Relaxed structures from a DFT study of these cases:
- the reaction Zr* + F* + H(Me2amd)(g) → Zr(Me2amd)* + HF(g) (Me2amd = N,N'-dimethylacetamidinate) at a top Zr atom (originally bonded to 6 F) on β-ZrF4(100)
- the reaction Zr(Me2amd)* + 3 F* → Zr vacancy + ZrF3(Me2amd)(g) (Me2amd = N,N'-dimethylacetamidinate) at a top Zr atom (originally bonded to 6 F) on β-ZrF4(100)
- the reaction Zr* + 4 F* → Zr vacancy + ZrF4(g) at a top Zr atom (originally bonded to 6 F) on β-ZrF4(100)
- the reaction Zr* + 4 F* + H(Me2amd)(g) → Zr vacancy + ZrF3(Me2amd)(g) + HF(g) (Me2amd = N,N'-dimethylacetamidinate) at a top Zr atom (originally bonded to 6 F) on β-ZrF4(100)
- the etch reaction ZrF4(s) + H(Me2amd)(g) → ZrF3(Me2amd)(g) + HF(g) (Me2amd = N,N'-dimethylacetamidinate) of bulk ZrF4 (C2/c)
- a top Zr atom (originally bonded to 6 F) carrying 1 Me2amd (the surface has 1 F fewer; Me2amd = N,N'-dimethylacetamidinate) on β-ZrF4(100)

They can include metastable forms and reference structures, such as a clean host or a free molecule. Learned potentials proposed many of the starting structures, and made any amorphous part.

A slab (C4F127H9N2Zr32), relaxed in r2SCAN+rVV10 with the first 54 atoms held:
174
Lattice="12.5928 0 0 3.1541 12.1914 0 0 0 32.5" pbc="T T F"
F 8.293 0.229 6.013
F 3.203 1.425 6
F 3.574 6.325 6.014
F 11.076 7.521 6
F 10.513 4.226 6.604
F 6.764 6.041 6.618
F 5.794 10.322 6.604
F 14.638 12.137 6.618
F 1.495 4.386 6.896
F 9.369 10.482 6.896
F 5.878 0.895 7.079
F 13.751 6.991 7.079
F 4.005 3.724 7.285
F 11.879 9.819 7.285
Zr 4.113 1.719 7.613
Zr 2.83 5.574 7.57
Zr 11.987 7.815 7.613
Zr 10.704 11.67 7.57
F 10.845 2.102 8.087
F 6.126 8.197 8.088
F 8.74 5.354 8.188
F 4.021 11.45 8.188
F 11.486 5.972 8.32
F 6.767 12.068 8.32
F 4.787 5.819 8.4
F 12.66 11.915 8.4
Zr 11.532 0.152 8.48
Zr 10.416 4.125 8.471
Zr 6.812 6.248 8.48
Zr 5.697 10.221 8.471
F 7.436 0.999 9.049
F 2.662 2.151 9
F 2.717 7.094 9.049
F 10.536 8.247 9.001
F 0.376 1.393 9.327
F 5.309 2.244 9.284
F 8.855 3.015 9.265
F 12.305 3.808 9.312
F 6.688 4.335 9.289
F 8.249 7.488 9.327
F 13.182 8.34 9.285
F 4.135 9.111 9.265
F 7.586 9.904 9.312
F 14.561 10.431 9.289
F 2.225 4.56 9.396
F 10.1 10.656 9.396
F 10.72 0.757 10.428
Zr 7.088 2.545 10.386
Zr 1.327 2.974 10.4
F 10.132 5.055 10.414
F 6.001 6.853 10.428
Zr 2.369 8.641 10.386
Zr 9.201 9.069 10.4
F 5.413 11.15 10.414
F 6.217 0.946 11.433
F 1.826 1.189 11.449
F 14.079 7.053 11.443
F 9.708 7.29 11.447
F 8.643 1.649 11.49
F 3.084 3.33 11.508
F 8.03 4.057 11.457
F 13.386 4.647 11.529
F 3.917 7.735 11.486
F 10.963 9.445 11.501
F 13.491 9.571 11.549
F 3.308 10.148 11.467
F 8.676 10.74 11.542
F 12.28 2.462 11.564
F 5.628 3.475 11.565
F 7.561 8.557 11.563
Zr 9.38 5.39 12.341
Zr 4.662 11.485 12.348
F 12.212 0.095 12.371
Zr 10.611 1.465 12.368
F 10.291 3.489 12.396
F 7.492 6.195 12.362
Zr 5.88 7.56 12.366
F 5.567 9.581 12.382
F 5.092 5.683 12.746
F 12.959 11.782 12.747
F 11.39 5.684 12.77
F 6.667 11.776 12.777
F 4.603 1.786 13.127
F 2.691 5.168 13.111
Zr 8.683 12.09 13.15
Zr 4.3 3.818 13.184
Zr 13.405 5.982 13.152
F 12.487 7.886 13.171
Zr 12.18 9.913 13.177
F 10.563 11.275 13.16
F 6.909 1.279 13.948
F 1.513 0.667 13.969
F 9.302 1.784 13.978
F 13.117 4.023 14.022
F 8.598 4.328 14.016
F 9.376 6.748 13.957
F 2.189 7.335 13.982
F 4.569 7.884 13.978
F 10.529 8.937 14.034
F 14.119 9.757 14.039
F 8.35 10.153 14.033
F 3.92 10.439 14.039
F 11.808 1.857 14.085
F 2.71 2.839 14.121
F 6.198 3.654 14.103
F 7.078 7.966 14.07
F 4.877 0.217 15.089
Zr 7.824 2.714 15.12
F 4.154 4.687 15.106
F 12.721 6.252 15.083
Zr 8.84 8.414 15.111
Zr 3.089 8.834 15.133
F 12.063 10.677 15.126
Zr 0.971 2.297 15.16
F 9.595 3.178 16.097
F 13.858 8.293 16.141
F 4.89 9.231 16.121
F 8.253 0.926 16.201
F 6.083 2.203 16.217
F 8.072 6.766 16.198
F 10.451 7.568 16.206
F 9.753 10.015 16.235
F 0.216 0.655 16.262
F 2.604 1.453 16.281
F 1.883 3.903 16.276
F 3.472 7.075 16.258
F 12.176 3.066 16.453
F 7.388 4.226 16.529
F 7.458 9.135 16.461
F 15.247 10.27 16.547
Zr 4.513 1.131 17.048
Zr 3.33 5.15 17.045
F 11.403 5.337 17.032
Zr 12.327 7.191 17.007
Zr 11.224 11.213 17.067
F 6.857 11.44 17.142
F 5.385 5.72 17.219
F 4.128 3.228 17.321
F 13.248 11.712 17.304
F 14.051 6.069 17.438
F 11.942 9.254 17.369
F 9.394 12.186 17.451
Zr 10.663 3.563 17.92
Zr 7.313 5.756 17.895
Zr 6.008 9.633 17.918
F 4.588 11.206 18.024
Zr 15.201 11.846 17.991
F 9.246 5.272 18.228
F 11.372 1.596 18.259
F 6.983 7.674 18.437
F 9.075 2.766 18.646
H 14.433 8.488 18.554
F 4.556 8.632 18.681
F 4.269 1.156 18.916
F 3.426 5.215 18.924
F 12.005 7.102 18.865
F 11.263 11.214 18.95
F 11.687 4.023 19.448
N 14.748 10.326 19.445
F 6.813 4.989 19.539
C 14.347 8.943 19.541
F 6.793 10.179 19.556
H 13.312 8.862 19.876
N 12.556 0.013 20.063
H 2.4 8.364 20.201
H 0.812 1.881 20.344
C 2.862 10.944 20.398
H 1.937 0.538 20.633
C 0.901 0.874 20.752
H 4.173 9.594 21.356
C 3.36 10.273 21.629
H 0.671 0.939 21.818
H 2.574 9.677 22.09
H 3.741 10.994 22.347

A slab (C4F127H9N2Zr32), relaxed in r2SCAN+rVV10 with the first 54 atoms held:
174
Lattice="12.5928 0 0 3.1541 12.1914 0 0 0 32.5" pbc="T T F"
F 8.293 0.229 6.013
F 3.203 1.425 6
F 3.574 6.325 6.014
F 11.076 7.521 6
F 10.513 4.226 6.604
F 6.764 6.041 6.618
F 5.794 10.322 6.604
F 14.638 12.137 6.618
F 1.495 4.386 6.896
F 9.369 10.482 6.896
F 5.878 0.895 7.079
F 13.751 6.991 7.079
F 4.005 3.724 7.285
F 11.879 9.819 7.285
Zr 4.113 1.719 7.613
Zr 2.83 5.574 7.57
Zr 11.987 7.815 7.613
Zr 10.704 11.67 7.57
F 10.845 2.102 8.087
F 6.126 8.197 8.088
F 8.74 5.354 8.188
F 4.021 11.45 8.188
F 11.486 5.972 8.32
F 6.767 12.068 8.32
F 4.787 5.819 8.4
F 12.66 11.915 8.4
Zr 11.532 0.152 8.48
Zr 10.416 4.125 8.471
Zr 6.812 6.248 8.48
Zr 5.697 10.221 8.471
F 7.436 0.999 9.049
F 2.662 2.151 9
F 2.717 7.094 9.049
F 10.536 8.247 9.001
F 0.376 1.393 9.327
F 5.309 2.244 9.284
F 8.855 3.015 9.265
F 12.305 3.808 9.312
F 6.688 4.335 9.289
F 8.249 7.488 9.327
F 13.182 8.34 9.285
F 4.135 9.111 9.265
F 7.586 9.904 9.312
F 14.561 10.431 9.289
F 2.225 4.56 9.396
F 10.1 10.656 9.396
F 10.72 0.757 10.428
Zr 7.088 2.545 10.386
Zr 1.327 2.974 10.4
F 10.132 5.055 10.414
F 6.001 6.853 10.428
Zr 2.369 8.641 10.386
Zr 9.201 9.069 10.4
F 5.413 11.15 10.414
F 6.215 0.948 11.434
F 1.827 1.189 11.45
F 14.08 7.052 11.442
F 9.707 7.289 11.446
F 8.643 1.648 11.49
F 3.086 3.331 11.506
F 8.03 4.057 11.457
F 13.387 4.646 11.531
F 3.917 7.736 11.486
F 10.962 9.444 11.502
F 13.491 9.572 11.549
F 3.308 10.149 11.467
F 8.675 10.741 11.54
F 12.28 2.461 11.564
F 5.628 3.474 11.565
F 7.562 8.557 11.563
Zr 9.38 5.391 12.341
Zr 4.662 11.485 12.348
F 12.212 0.095 12.37
Zr 10.61 1.465 12.368
F 10.291 3.489 12.396
F 7.492 6.195 12.363
Zr 5.88 7.56 12.366
F 5.568 9.582 12.382
F 5.091 5.683 12.746
F 12.959 11.783 12.746
F 11.389 5.684 12.77
F 6.667 11.777 12.778
F 4.604 1.787 13.136
F 2.691 5.17 13.112
Zr 8.683 12.089 13.15
Zr 4.299 3.819 13.183
Zr 13.405 5.983 13.152
F 12.486 7.886 13.164
Zr 12.181 9.913 13.178
F 10.563 11.273 13.157
F 6.912 1.278 13.947
F 1.511 0.664 13.971
F 9.303 1.784 13.978
F 13.111 4.029 14.026
F 8.601 4.331 14.017
F 9.377 6.752 13.956
F 2.187 7.336 13.983
F 4.569 7.884 13.979
F 10.537 8.937 14.044
F 14.117 9.756 14.041
F 8.354 10.148 14.028
F 3.92 10.438 14.038
F 11.808 1.855 14.087
F 2.7 2.84 14.107
F 6.202 3.655 14.098
F 7.078 7.967 14.07
F 4.885 0.209 15.091
Zr 7.823 2.715 15.118
F 4.155 4.677 15.106
F 12.715 6.26 15.082
Zr 8.84 8.415 15.113
Zr 3.091 8.833 15.134
F 12.063 10.685 15.124
Zr 0.971 2.298 15.157
F 9.597 3.181 16.094
F 13.862 8.295 16.145
F 4.887 9.23 16.127
F 8.251 0.931 16.203
F 6.077 2.205 16.212
F 8.066 6.765 16.194
F 10.445 7.567 16.215
F 9.752 10.019 16.235
F 0.227 0.656 16.271
F 2.613 1.46 16.268
F 1.884 3.903 16.274
F 3.473 7.071 16.255
F 12.177 3.065 16.454
F 7.388 4.225 16.528
F 7.458 9.137 16.461
F 15.25 10.279 16.539
Zr 4.512 1.131 17.048
Zr 3.33 5.148 17.048
F 11.408 5.337 17.034
Zr 12.326 7.193 17.007
Zr 11.224 11.215 17.065
F 6.842 11.445 17.133
F 5.385 5.718 17.215
F 4.128 3.23 17.33
F 13.249 11.716 17.298
F 14.049 6.067 17.436
F 11.941 9.256 17.365
F 9.393 12.187 17.454
Zr 10.662 3.563 17.917
Zr 7.312 5.755 17.894
Zr 6.011 9.636 17.924
Zr 15.199 11.844 17.99
F 4.585 11.203 18.052
F 9.247 5.272 18.225
F 11.371 1.597 18.258
F 6.986 7.671 18.437
H 14.446 8.462 18.536
F 9.073 2.765 18.642
F 4.568 8.63 18.694
F 4.266 1.152 18.915
F 3.427 5.227 18.926
F 12.004 7.103 18.866
F 11.271 11.215 18.95
N 14.745 10.304 19.42
F 11.681 4.017 19.452
F 6.811 4.984 19.535
C 14.349 8.921 19.519
F 6.836 10.177 19.543
H 13.313 8.833 19.851
N 12.491 0.008 20.078
H 2.402 8.348 20.186
H 0.612 1.92 20.43
C 15.358 10.949 20.419
H 1.766 0.638 20.846
C 0.708 0.92 20.855
H 3.953 9.612 21.543
C 3.127 10.308 21.712
H 0.367 0.975 21.891
H 14.879 9.731 22.098
H 3.437 11.043 22.449

A slab (C4F127H9N2Zr32), relaxed in r2SCAN+rVV10 with the first 54 atoms held:
174
Lattice="12.5928 0 0 3.1541 12.1914 0 0 0 32.5" pbc="T T F"
F 8.293 0.229 6.013
F 3.203 1.425 6
F 3.574 6.325 6.014
F 11.076 7.521 6
F 10.513 4.226 6.604
F 6.764 6.041 6.618
F 5.794 10.322 6.604
F 14.638 12.137 6.618
F 1.495 4.386 6.896
F 9.369 10.482 6.896
F 5.878 0.895 7.079
F 13.751 6.991 7.079
F 4.005 3.724 7.285
F 11.879 9.819 7.285
Zr 4.113 1.719 7.613
Zr 2.83 5.574 7.57
Zr 11.987 7.815 7.613
Zr 10.704 11.67 7.57
F 10.845 2.102 8.087
F 6.126 8.197 8.088
F 8.74 5.354 8.188
F 4.021 11.45 8.188
F 11.486 5.972 8.32
F 6.767 12.068 8.32
F 4.787 5.819 8.4
F 12.66 11.915 8.4
Zr 11.532 0.152 8.48
Zr 10.416 4.125 8.471
Zr 6.812 6.248 8.48
Zr 5.697 10.221 8.471
F 7.436 0.999 9.049
F 2.662 2.151 9
F 2.717 7.094 9.049
F 10.536 8.247 9.001
F 0.376 1.393 9.327
F 5.309 2.244 9.284
F 8.855 3.015 9.265
F 12.305 3.808 9.312
F 6.688 4.335 9.289
F 8.249 7.488 9.327
F 13.182 8.34 9.285
F 4.135 9.111 9.265
F 7.586 9.904 9.312
F 14.561 10.431 9.289
F 2.225 4.56 9.396
F 10.1 10.656 9.396
F 10.72 0.757 10.428
Zr 7.088 2.545 10.386
Zr 1.327 2.974 10.4
F 10.132 5.055 10.414
F 6.001 6.853 10.428
Zr 2.369 8.641 10.386
Zr 9.201 9.069 10.4
F 5.413 11.15 10.414
F 6.165 0.925 11.382
F 1.807 1.189 11.451
F 8.632 1.646 11.513
F 12.239 2.463 11.468
F 3.105 3.301 11.476
F 8.023 4.06 11.473
F 14.085 7.078 11.47
F 9.73 7.298 11.455
F 3.929 7.732 11.481
F 10.975 9.481 11.48
F 13.489 9.609 11.527
F 3.313 10.144 11.478
F 5.629 3.44 11.589
F 13.382 4.624 11.567
F 7.573 8.547 11.579
F 8.697 10.721 11.555
Zr 9.393 5.402 12.336
F 12.209 0.09 12.393
Zr 10.632 1.48 12.366
F 10.28 3.505 12.361
F 7.511 6.199 12.364
Zr 5.881 7.55 12.373
F 5.58 9.573 12.387
Zr 4.667 11.485 12.355
F 5.127 5.667 12.76
F 11.389 5.692 12.79
F 6.688 11.773 12.765
F 12.959 11.811 12.815
F 2.727 5.225 12.987
Zr 8.694 12.1 13.125
F 4.566 1.778 13.197
Zr 4.243 3.817 13.168
Zr 13.407 5.978 13.198
F 12.496 7.901 13.169
Zr 12.194 9.91 13.155
F 10.57 11.299 13.232
F 6.956 1.422 13.714
F 11.944 2.06 13.891
F 10.465 8.935 13.921
F 1.555 0.659 13.952
F 9.366 6.729 13.996
F 4.546 7.864 13.965
F 14.183 9.717 13.993
F 8.298 10.152 14.032
F 9.416 1.871 14.058
F 2.614 2.887 14.071
F 6.13 3.685 14.129
F 8.65 4.316 14.058
F 2.168 7.269 14.112
F 7.077 7.916 14.121
F 3.976 10.434 14.061
F 13.195 4.177 14.154
Zr 7.769 2.714 15.031
F 5.155 0.215 15.108
F 4.045 4.711 15.089
F 12.632 6.372 15.13
Zr 8.861 8.45 15.1
F 12.099 10.465 15.13
Zr 3.118 8.847 15.155
Zr 0.963 2.202 15.26
F 12.358 0.5 15.692
F 8.136 0.757 15.894
F 2.822 1.345 16.021
F 11.857 3.206 16.133
F 4.958 9.149 16.106
F 10.543 7.681 16.168
F 13.888 8.399 16.219
F 9.774 10.065 16.206
F 6.183 2.239 16.293
F 7.292 4.4 16.311
F 3.455 7.082 16.32
F 1.811 3.819 16.371
F 8.28 6.789 16.364
F 9.224 2.939 16.517
F 7.492 9.104 16.489
F 2.773 10.283 16.562
Zr 4.585 1.119 17.047
Zr 3.261 5.12 17.03
Zr 12.37 7.317 17.023
Zr 11.297 11.242 17.027
F 11.357 5.456 17.126
F 6.987 11.42 17.107
F 13.317 11.704 17.051
F 5.313 5.699 17.228
F 4.127 3.209 17.262
F 0.799 1.72 17.378
F 14.011 6.057 17.389
F 6.318 0.03 17.53
F 11.921 9.308 17.504
Zr 15.318 12.129 17.738
Zr 10.741 3.647 17.755
Zr 7.224 5.75 17.818
F 4.668 11.312 17.826
Zr 6.001 9.689 17.895
F 10.854 1.656 18.102
F 9.108 4.856 18.257
F 6.824 7.63 18.401
F 4.502 8.84 18.743
H 14.39 8.938 18.689
F 4.269 1.173 18.904
F 3.358 5.141 18.911
F 12.149 7.156 18.901
F 11.485 11.492 18.896
F 11.548 3.86 19.442
N 14.756 10.863 19.374
F 6.814 4.928 19.468
F 6.884 10.166 19.507
C 14.242 9.532 19.593
N 0.172 0.492 19.779
H 1.379 2.175 19.758
H 13.173 9.565 19.816
C 2.985 11.487 20.232
H 2.19 0.745 20.396
C 1.238 1.282 20.362
H 14.762 9.011 20.397
H 4.184 10.043 21.216
H 0.974 1.607 21.372
C 3.513 10.865 21.479
H 15.292 10.448 22.073
H 4.063 11.587 22.076

A slab (C4F127H9N2Zr32), relaxed in r2SCAN+rVV10 with the first 54 atoms held:
174
Lattice="12.5928 0 0 3.1541 12.1914 0 0 0 32.5" pbc="T T F"
F 8.293 0.229 6.013
F 3.203 1.425 6
F 3.574 6.325 6.014
F 11.076 7.521 6
F 10.513 4.226 6.604
F 6.764 6.041 6.618
F 5.794 10.322 6.604
F 14.638 12.137 6.618
F 1.495 4.386 6.896
F 9.369 10.482 6.896
F 5.878 0.895 7.079
F 13.751 6.991 7.079
F 4.005 3.724 7.285
F 11.879 9.819 7.285
Zr 4.113 1.719 7.613
Zr 2.83 5.574 7.57
Zr 11.987 7.815 7.613
Zr 10.704 11.67 7.57
F 10.845 2.102 8.087
F 6.126 8.197 8.088
F 8.74 5.354 8.188
F 4.021 11.45 8.188
F 11.486 5.972 8.32
F 6.767 12.068 8.32
F 4.787 5.819 8.4
F 12.66 11.915 8.4
Zr 11.532 0.152 8.48
Zr 10.416 4.125 8.471
Zr 6.812 6.248 8.48
Zr 5.697 10.221 8.471
F 7.436 0.999 9.049
F 2.662 2.151 9
F 2.717 7.094 9.049
F 10.536 8.247 9.001
F 0.376 1.393 9.327
F 5.309 2.244 9.284
F 8.855 3.015 9.265
F 12.305 3.808 9.312
F 6.688 4.335 9.289
F 8.249 7.488 9.327
F 13.182 8.34 9.285
F 4.135 9.111 9.265
F 7.586 9.904 9.312
F 14.561 10.431 9.289
F 2.225 4.56 9.396
F 10.1 10.656 9.396
F 10.72 0.757 10.428
Zr 7.088 2.545 10.386
Zr 1.327 2.974 10.4
F 10.132 5.055 10.414
F 6.001 6.853 10.428
Zr 2.369 8.641 10.386
Zr 9.201 9.069 10.4
F 5.413 11.15 10.414
F 6.204 0.955 11.437
F 1.832 1.198 11.446
F 9.706 7.28 11.449
F 8.638 1.645 11.505
F 3.095 3.341 11.502
F 8.028 4.051 11.475
F 13.398 4.647 11.541
F 14.085 7.056 11.453
F 3.922 7.732 11.477
F 10.961 9.431 11.492
F 13.489 9.582 11.542
F 3.31 10.143 11.464
F 8.666 10.741 11.533
F 12.276 2.465 11.557
F 5.624 3.472 11.56
F 7.568 8.55 11.564
F 12.213 0.093 12.347
Zr 9.383 5.389 12.347
Zr 4.663 11.487 12.343
Zr 10.611 1.463 12.368
F 10.287 3.486 12.391
F 7.494 6.188 12.377
Zr 5.882 7.563 12.365
F 5.578 9.585 12.372
F 5.1 5.681 12.751
F 11.389 5.68 12.778
F 6.671 11.786 12.773
F 12.96 11.792 12.767
F 2.702 5.19 13.124
F 10.559 11.267 13.119
F 4.613 1.792 13.172
Zr 4.301 3.822 13.177
Zr 13.405 5.99 13.164
F 12.478 7.881 13.153
Zr 12.177 9.909 13.166
Zr 8.683 12.082 13.151
F 6.929 1.265 13.947
F 1.508 0.665 13.959
F 9.328 1.812 14.024
F 13.099 4.063 14.033
F 9.379 6.743 13.963
F 2.162 7.341 14.014
F 4.557 7.885 13.951
F 10.531 8.917 14.038
F 14.104 9.746 14.041
F 8.362 10.139 14.022
F 3.921 10.436 14.012
F 11.823 1.852 14.057
F 2.673 2.864 14.065
F 6.231 3.654 14.076
F 8.654 4.32 14.074
F 7.079 7.975 14.07
F 4.895 0.177 15.097
Zr 0.972 2.314 15.142
Zr 7.811 2.71 15.123
F 4.175 4.639 15.12
F 12.702 6.29 15.116
Zr 8.846 8.407 15.12
Zr 3.102 8.846 15.136
F 12.014 10.666 15.086
F 4.915 9.212 16.082
F 8.224 0.915 16.206
F 2.645 1.48 16.206
F 6.065 2.182 16.2
F 8.04 6.764 16.169
F 3.5 7.043 16.212
F 10.462 7.509 16.244
F 13.909 8.348 16.219
F 9.746 9.99 16.239
F 0.275 0.713 16.283
F 9.492 3.114 16.333
F 1.872 3.907 16.284
F 12.117 3.073 16.361
F 2.717 10.365 16.444
F 7.318 4.238 16.508
F 7.458 9.14 16.47
Zr 4.496 1.106 17.045
Zr 12.375 7.247 17.032
Zr 3.337 5.138 17.051
Zr 11.224 11.212 17.052
F 6.762 11.451 17.141
F 13.253 11.554 17.126
F 4.133 3.211 17.326
F 11.594 5.329 17.276
F 5.36 5.721 17.318
F 14.101 6.107 17.438
F 11.899 9.261 17.368
F 9.356 12.159 17.46
Zr 7.331 5.757 17.885
Zr 5.978 9.589 17.915
F 10.906 1.463 17.952
Zr 10.733 3.54 17.98
Zr 15.163 11.911 17.961
F 9.285 5.3 18.097
F 4.486 11.064 18.058
F 7.041 7.662 18.452
F 4.572 8.482 18.6
F 4.213 1.15 18.917
F 3.319 5.082 18.944
F 12.2 7.263 18.921
F 11.329 11.345 18.926
F 9.42 3.102 19.291
N 12.352 3.208 19.315
F 14.567 10.713 19.3
N 0.448 0.966 19.541
F 6.932 4.942 19.534
F 6.8 10.155 19.529
H 11.411 5.065 19.686
H 13.15 5.157 19.745
C 13.145 2.257 19.839
C 12.313 4.502 19.993
H 2.277 0.037 20.183
C 1.216 0.07 20.437
H 3.971 11.255 20.365
H 1.907 3.734 20.607
H 2.487 2.079 20.755
C 1.606 2.711 20.816
H 12.213 4.397 21.074
H 1.103 0.381 21.475
H 1.233 2.67 21.843
